Relaxed surfaces of NaCaLuF6 (Imm2)

Miller indices refer to the conventional cell with roughly a = 3.8 Å, b = 5.5 Å, c = 11.6 Å. A slab's termination, or an adsorbate's site, needn't be the most stable one. Unless it was free, the lattice is the bulk crystal's, which may come from another functional.

A (110) slab (4 Ca, 24 F, 4 Lu and 4 Na atoms), relaxed in r2SCAN:
36
Lattice="6.5556 0 0 -3.2262 5.7067 0 0 0 26.2598" pbc="T T F"
F 2.403 0.102 7.61
F 5.236 2.05 7.616
F 2.255 3.517 7.556
Ca 0.064 3.773 8.415
Na 0.028 0.037 8.459
Lu 3.266 1.866 8.512
F 4.382 0.01 9.24
F 1.173 1.915 9.229
F 4.337 3.762 9.316
F 3.39 1.914 10.719
F -0.085 3.868 10.757
F -3.153 5.636 10.891
Na 1.093 1.91 11.579
Lu 4.39 3.824 11.569
Ca 1.215 5.657 11.574
F 5.389 1.97 12.344
F 2.33 3.774 12.291
F -1.031 5.603 12.416
F -2.057 3.844 13.844
F 4.266 0.044 13.915
F 1.19 1.819 13.969
Lu 2.16 0.001 14.69
Ca -0.999 1.863 14.686
Na 2.203 3.813 14.681
F -3.13 5.676 15.369
F 3.33 1.812 15.541
F -0.081 3.875 15.503
F 2.188 0.077 16.944
F 5.476 1.886 17.02
F 2.238 3.741 17.031
Lu 3.311 1.943 17.748
Ca 0.075 3.792 17.844
Na 3.31 5.662 17.801
F 4.12 0.138 18.643
F 1.377 2.011 18.704
F 4.422 3.563 18.65

A (013) slab (4 Ca, 24 F, 4 Lu and 4 Na atoms), relaxed in r2SCAN with the first 18 atoms held:
36
Lattice="3.8138 0 0 1.9069 9.8767 0 0 0 26.2818" pbc="T T F"
F 1.907 5.628 10.713
F 3.814 2.166 10.852
F 3.814 8.921 10.908
Lu 3.814 0.105 11.564
Na 1.907 3.389 11.575
Ca 3.814 6.637 11.638
F 1.907 1.084 12.335
F 1.907 7.852 12.269
F 3.814 4.487 12.476
F 3.814 0.172 13.806
F 3.814 6.587 13.945
F 1.907 3.465 14
Ca 1.907 1.181 14.731
Lu 3.814 4.525 14.657
Na 1.907 7.809 14.668
F 3.814 2.395 15.362
F 1.907 5.505 15.428
F 3.814 8.908 15.569
F 1.907 7.417 7.555
F 1.907 1.273 7.678
F 3.814 4.686 7.682
Na 3.814 8.859 8.326
Ca 3.814 2.145 8.518
Lu 1.907 5.602 8.548
F 1.907 3.486 9.14
F 3.814 6.592 9.303
F 3.814 0.011 9.377
F 3.814 4.67 16.875
F 1.907 7.783 16.974
F 1.907 1.071 17.121
Lu 3.814 8.874 17.695
Ca 1.907 5.573 17.823
Na 3.814 2.497 17.946
F 1.907 3.597 18.646
F 3.814 6.867 18.591
F 1.907 9.549 18.667
